Relaxed crystal structures

Th2Ni2Bi (P4/mbm), relaxed in r2SCAN:
{"group": "P4/mbm", "cell": {"a": 7.532, "c": 3.922}, "sites": [["Th", "4g", 0.1715, 0.6715, 0], ["Ni", "4h", 0.3802, 0.8802, 0.5], ["Bi", "2b", 0, 0, 0.5]]}

Th2PO2 (P-3m1), relaxed in r2SCAN:
{"group": "P-3m1", "cell": {"a": 4.011, "c": 6.835}, "sites": [["Th", "2d", "1/3", "2/3", 0.2718], ["O", "2d", "1/3", "2/3", 0.6209], ["P", "1a", 0, 0, 0]]}

BiTh2O2 (I4/mmm), relaxed in r2SCAN:
{"group": "I4/mmm", "cell": {"a": 4.109, "c": 12.547}, "sites": [["Th", "4e", 0, 0, 0.3514], ["O", "4d", 0, 0.5, 0.25], ["Bi", "2a", 0, 0, 0]]}

YTh2N2 (P-3m1), relaxed in r2SCAN:
{"group": "P-3m1", "cell": {"a": 3.512, "c": 9.34}, "sites": [["Th", "2d", "1/3", "2/3", 0.687], ["N", "2d", "1/3", "2/3", 0.1497], ["Y", "1a", 0, 0, 0]]}

Th2N2H (P-3m1), relaxed in r2SCAN:
{"group": "P-3m1", "cell": {"a": 4.002, "c": 6.283}, "sites": [["Th", "2d", "1/3", "2/3", 0.2721], ["N", "2d", "1/3", "2/3", 0.6463], ["H", "1a", 0, 0, 0]]}

Th2CH2 (P-3m1), relaxed in PBEsol:
{"group": "P-3m1", "cell": {"a": 3.769, "c": 6.269}, "sites": [["Th", "2d", "1/3", "2/3", 0.23], ["H", "2d", "1/3", "2/3", 0.6143], ["C", "1a", 0, 0, 0]]}

Th2O2S (P-3m1), relaxed in PBEsol:
{"group": "P-3m1", "cell": {"a": 3.926, "c": 26.461}, "sites": [["Th", "1a", 0, 0, 0], ["Th", "2d", "1/3", "2/3", 0.1276], ["Th", "2d", "1/3", "2/3", 0.742], ["Th", "2d", "1/3", "2/3", 0.3786], ["Th", "1b", 0, 0, 0.5], ["S", "2d", "1/3", "2/3", 0.9364], ["S", "2c", 0, 0, 0.1924], ["O", "2d", "1/3", "2/3", 0.288], ["O", "2d", "1/3", "2/3", 0.6522], ["O", "2c", 0, 0, 0.409], ["O", "2d", "1/3", "2/3", 0.4696]]}

Th2O2S (P-3m1), relaxed in r2SCAN:
{"group": "P-3m1", "cell": {"a": 3.961, "c": 26.796}, "sites": [["Th", "1a", 0, 0, 0], ["Th", "2d", "1/3", "2/3", 0.1284], ["Th", "2d", "1/3", "2/3", 0.7406], ["Th", "2d", "1/3", "2/3", 0.3793], ["Th", "1b", 0, 0, 0.5], ["S", "2d", "1/3", "2/3", 0.936], ["S", "2c", 0, 0, 0.1937], ["O", "2d", "1/3", "2/3", 0.289], ["O", "2d", "1/3", "2/3", 0.6513], ["O", "2c", 0, 0, 0.4095], ["O", "2d", "1/3", "2/3", 0.4698]]}

Th2O2Se (P-3m1), relaxed in r2SCAN:
{"group": "P-3m1", "cell": {"a": 3.986, "c": 28.118}, "sites": [["Th", "1a", 0, 0, 0], ["Th", "2d", "1/3", "2/3", 0.1344], ["Th", "2d", "1/3", "2/3", 0.7262], ["Th", "2d", "1/3", "2/3", 0.3856], ["Th", "1b", 0, 0, 0.5], ["Se", "2d", "1/3", "2/3", 0.933], ["Se", "2c", 0, 0, 0.2032], ["O", "2d", "1/3", "2/3", 0.2987], ["O", "2d", "1/3", "2/3", 0.6427], ["O", "2c", 0, 0, 0.4144], ["O", "2d", "1/3", "2/3", 0.4714]]}

Th2PO2 (P-3m1), relaxed in PBEsol:
{"group": "P-3m1", "cell": {"a": 3.975, "c": 26.732}, "sites": [["Th", "1a", 0, 0, 0], ["Th", "2d", "1/3", "2/3", 0.1296], ["Th", "2d", "1/3", "2/3", 0.7372], ["Th", "2d", "1/3", "2/3", 0.3813], ["Th", "1b", 0, 0, 0.5], ["P", "2d", "1/3", "2/3", 0.9352], ["P", "2c", 0, 0, 0.1968], ["O", "2d", "1/3", "2/3", 0.2919], ["O", "2d", "1/3", "2/3", 0.6482], ["O", "2c", 0, 0, 0.4107], ["O", "2d", "1/3", "2/3", 0.4706]]}

Th2O2S (P-3m1), relaxed in r2SCAN:
{"group": "P-3m1", "cell": {"a": 3.962, "c": 20.11}, "sites": [["Th", "2d", "1/3", "2/3", 0.0867], ["Th", "2c", 0, 0, 0.2599], ["Th", "2d", "1/3", "2/3", 0.4196], ["S", "1a", 0, 0, 0], ["S", "2d", "1/3", "2/3", 0.827], ["O", "2d", "1/3", "2/3", 0.2993], ["O", "2c", 0, 0, 0.3788], ["O", "2d", "1/3", "2/3", 0.5401]]}

Th2O2S (P-3m1), relaxed in r2SCAN:
{"group": "P-3m1", "cell": {"a": 3.97, "c": 53.259}, "sites": [["Th", "1a", 0, 0, 0], ["Th", "2d", "1/3", "2/3", 0.064], ["Th", "2d", "1/3", "2/3", 0.8723], ["Th", "2c", 0, 0, 0.1922], ["Th", "2d", "1/3", "2/3", 0.258], ["Th", "2c", 0, 0, 0.3182], ["Th", "2d", "1/3", "2/3", 0.6212], ["Th", "2d", "1/3", "2/3", 0.4394], ["Th", "1b", 0, 0, 0.5], ["S", "2d", "1/3", "2/3", 0.968], ["S", "2c", 0, 0, 0.0959], ["S", "2d", "1/3", "2/3", 0.1599], ["S", "2d", "1/3", "2/3", 0.7749], ["O", "2c", 0, 0, 0.2729], ["O", "2d", "1/3", "2/3", 0.3029], ["O", "2d", "1/3", "2/3", 0.6667], ["O", "2c", 0, 0, 0.3637], ["O", "2d", "1/3", "2/3", 0.3939], ["O", "2d", "1/3", "2/3", 0.5757], ["O", "2c", 0, 0, 0.4545], ["O", "2d", "1/3", "2/3", 0.4849]]}

Th2O2S (I4/mmm), relaxed in r2SCAN:
{"group": "I4/mmm", "cell": {"a": 3.865, "c": 12.4}, "sites": [["Th", "4e", 0, 0, 0.3615], ["O", "4d", 0, 0.5, 0.25], ["S", "2a", 0, 0, 0]]}
